Relaxed crystal structures

Hf16Mo16C31S (R3m), no spin, relaxed in r2SCAN:
{"group": "R3m", "cell": {"a": 12.498, "c": 16.375}, "sites": [["Hf", "3a", 0, 0, 0], ["Hf", "9b", 0.4992, 0.5008, 0.0021], ["Hf", "9b", 0.2464, 0.7536, -0.0045], ["Hf", "9b", 0.7499, 0.2501, 0.0014], ["Hf", "18c", 0.2496, 0.0009, 0.0006], ["Mo", "3a", 0, 0, 0.1759], ["Mo", "9b", 0.4992, 0.5008, 0.1773], ["Mo", "9b", 0.2451, 0.7549, 0.1799], ["Mo", "9b", 0.7499, 0.2501, 0.1765], ["Mo", "18c", 0.2503, 0.0003, 0.1763], ["S", "3a", 0, 0, 0.4271], ["C", "9b", 0.5003, 0.4997, 0.4272], ["C", "9b", 0.2497, 0.7503, 0.4276], ["C", "9b", 0.7498, 0.2502, 0.4269], ["C", "18c", 0.2515, 0.0015, 0.4271], ["C", "3a", 0, 0, 0.588], ["C", "9b", 0.4984, 0.5016, 0.5848], ["C", "9b", 0.25, 0.75, 0.5856], ["C", "9b", 0.7501, 0.2499, 0.585], ["C", "18c", 0.2515, 0.0005, 0.5876]]}

Hf16Mo16C31 (R3m), no spin, relaxed in r2SCAN:
{"group": "R3m", "cell": {"a": 12.467, "c": 16.284}, "sites": [["Hf", "3a", 0, 0, 0], ["Hf", "9b", 0.4997, 0.5003, 0.0005], ["Hf", "9b", 0.2476, 0.7524, -0.0007], ["Hf", "9b", 0.7492, 0.2508, -0.0006], ["Hf", "18c", 0.2506, 0.001, 0.0005], ["Mo", "3a", 0, 0, 0.1767], ["Mo", "9b", 0.4997, 0.5003, 0.1765], ["Mo", "9b", 0.2469, 0.7531, 0.178], ["Mo", "9b", 0.7501, 0.2499, 0.1762], ["Mo", "18c", 0.2502, 0.0008, 0.1763], ["C", "9b", 0.5, 0.5, 0.427], ["C", "9b", 0.2503, 0.7497, 0.4272], ["C", "9b", 0.7496, 0.2504, 0.4274], ["C", "18c", 0.2499, 0.0008, 0.4269], ["C", "3a", 0, 0, 0.5794], ["C", "9b", 0.5003, 0.4997, 0.5858], ["C", "9b", 0.2499, 0.7501, 0.5853], ["C", "9b", 0.7498, 0.2502, 0.5864], ["C", "18c", 0.2507, 0.0002, 0.5861]]}

Mo27C26 (P-6m2), no spin, relaxed in r2SCAN:
{"group": "P-6m2", "cell": {"a": 8.718, "c": 8.469}, "sites": [["C", "1c", "1/3", "2/3", 0], ["C", "1e", "2/3", "1/3", 0], ["C", "6l", 0.3297, -0.001, 0], ["C", "2g", 0, 0, 0.3323], ["C", "2h", "1/3", "2/3", 0.3333], ["C", "2i", "2/3", "1/3", 0.3337], ["C", "12o", 0.3329, -0.0011, 0.3328], ["Mo", "3k", 0.1109, 0.8891, 0.5], ["Mo", "3k", 0.4443, 0.5557, 0.5], ["Mo", "3k", 0.778, 0.222, 0.5], ["Mo", "6n", 0.1112, 0.8888, 0.17], ["Mo", "6n", 0.4445, 0.5555, 0.1662], ["Mo", "6n", 0.7782, 0.2218, 0.1664]]}

Hf16Mo16(CN)C31 (R3m), no spin, relaxed in r2SCAN:
{"group": "R3m", "cell": {"a": 12.488, "c": 16.47}, "sites": [["Hf", "3a", 0, 0, 0], ["Hf", "9b", 0.4987, 0.5013, 0.0028], ["Hf", "9b", 0.2478, 0.7522, -0.0045], ["Hf", "9b", 0.7506, 0.2494, 0.0042], ["Hf", "18c", 0.2494, 0.0001, 0.0012], ["Mo", "3a", 0, 0, 0.1747], ["Mo", "9b", 0.4991, 0.5009, 0.1781], ["Mo", "9b", 0.2469, 0.7531, 0.1835], ["Mo", "9b", 0.7497, 0.2503, 0.1773], ["Mo", "18c", 0.2508, -0.0001, 0.1765], ["C", "3a", 0, 0, 0.3856], ["N", "3a", 0, 0, 0.4643], ["C", "9b", 0.5004, 0.4996, 0.4282], ["C", "9b", 0.2491, 0.7509, 0.4293], ["C", "9b", 0.7502, 0.2498, 0.427], ["C", "18c", 0.2489, 0.0013, 0.4286], ["C", "3a", 0, 0, 0.5976], ["C", "9b", 0.4978, 0.5022, 0.5847], ["C", "9b", 0.2499, 0.7501, 0.5862], ["C", "9b", 0.7509, 0.2491, 0.5825], ["C", "18c", 0.2517, 0.0008, 0.5887]]}

Hf16Mo16C31F (R3m), no spin, relaxed in r2SCAN:
{"group": "R3m", "cell": {"a": 12.478, "c": 16.348}, "sites": [["Hf", "3a", 0, 0, 0], ["Hf", "9b", 0.4993, 0.5007, 0.0022], ["Hf", "9b", 0.2467, 0.7533, -0.0034], ["Hf", "9b", 0.7485, 0.2515, 0.0007], ["Hf", "18c", 0.2506, 0.0014, 0.0011], ["Mo", "3a", 0, 0, 0.176], ["Mo", "9b", 0.4989, 0.5011, 0.1773], ["Mo", "9b", 0.245, 0.755, 0.1816], ["Mo", "9b", 0.7502, 0.2498, 0.1769], ["Mo", "18c", 0.2502, 0.0008, 0.1765], ["F", "3a", 0, 0, 0.3973], ["C", "9b", 0.5001, 0.4999, 0.4277], ["C", "9b", 0.2499, 0.7501, 0.4282], ["C", "9b", 0.7497, 0.2503, 0.4273], ["C", "18c", 0.2486, 0.0014, 0.4276], ["C", "3a", 0, 0, 0.5769], ["C", "9b", 0.4986, 0.5014, 0.5856], ["C", "9b", 0.2496, 0.7504, 0.5858], ["C", "9b", 0.7499, 0.2501, 0.5855], ["C", "18c", 0.2517, 0.0012, 0.5878]]}

Hf16Mo16C32O (R3m), no spin, relaxed in r2SCAN:
{"group": "R3m", "cell": {"a": 12.481, "c": 16.501}, "sites": [["Hf", "3a", 0, 0, 0], ["Hf", "9b", 0.4983, 0.5017, 0.0036], ["Hf", "9b", 0.2484, 0.7516, -0.0054], ["Hf", "9b", 0.7506, 0.2494, 0.0049], ["Hf", "18c", 0.2493, 0, 0.0014], ["Mo", "3a", 0, 0, 0.1745], ["Mo", "9b", 0.4986, 0.5014, 0.1786], ["Mo", "9b", 0.2459, 0.7541, 0.184], ["Mo", "9b", 0.7497, 0.2503, 0.1777], ["Mo", "18c", 0.2508, 0.0002, 0.1765], ["C", "3a", 0, 0, 0.3859], ["O", "3a", 0, 0, 0.4665], ["C", "9b", 0.5001, 0.4999, 0.4284], ["C", "9b", 0.2489, 0.7511, 0.4297], ["C", "9b", 0.7503, 0.2497, 0.4268], ["C", "18c", 0.249, 0.0012, 0.4292], ["C", "3a", 0, 0, 0.5987], ["C", "9b", 0.4977, 0.5023, 0.5849], ["C", "9b", 0.2497, 0.7503, 0.5865], ["C", "9b", 0.7508, 0.2492, 0.5824], ["C", "18c", 0.2524, 0.002, 0.5891]]}

Hf16Mo16C33 (R3m), no spin, relaxed in r2SCAN:
{"group": "R3m", "cell": {"a": 12.503, "c": 16.444}, "sites": [["Hf", "3a", 0, 0, 0], ["Hf", "9b", 0.4989, 0.5011, 0.0027], ["Hf", "9b", 0.2473, 0.7527, -0.0041], ["Hf", "9b", 0.7502, 0.2498, 0.0031], ["Hf", "18c", 0.2495, 0.0005, 0.0012], ["Mo", "3a", 0, 0, 0.1748], ["Mo", "9b", 0.4992, 0.5008, 0.178], ["Mo", "9b", 0.2457, 0.7543, 0.1833], ["Mo", "9b", 0.7498, 0.2502, 0.1769], ["Mo", "18c", 0.2509, 0.0004, 0.1765], ["C", "3a", 0, 0, 0.384], ["C", "3a", 0, 0, 0.4635], ["C", "9b", 0.5005, 0.4995, 0.4281], ["C", "9b", 0.2493, 0.7507, 0.429], ["C", "9b", 0.75, 0.25, 0.4272], ["C", "18c", 0.2496, 0.0017, 0.4283], ["C", "3a", 0, 0, 0.5943], ["C", "9b", 0.4978, 0.5022, 0.5846], ["C", "9b", 0.2499, 0.7501, 0.586], ["C", "9b", 0.7509, 0.2491, 0.5828], ["C", "18c", 0.2518, 0.0003, 0.5888]]}
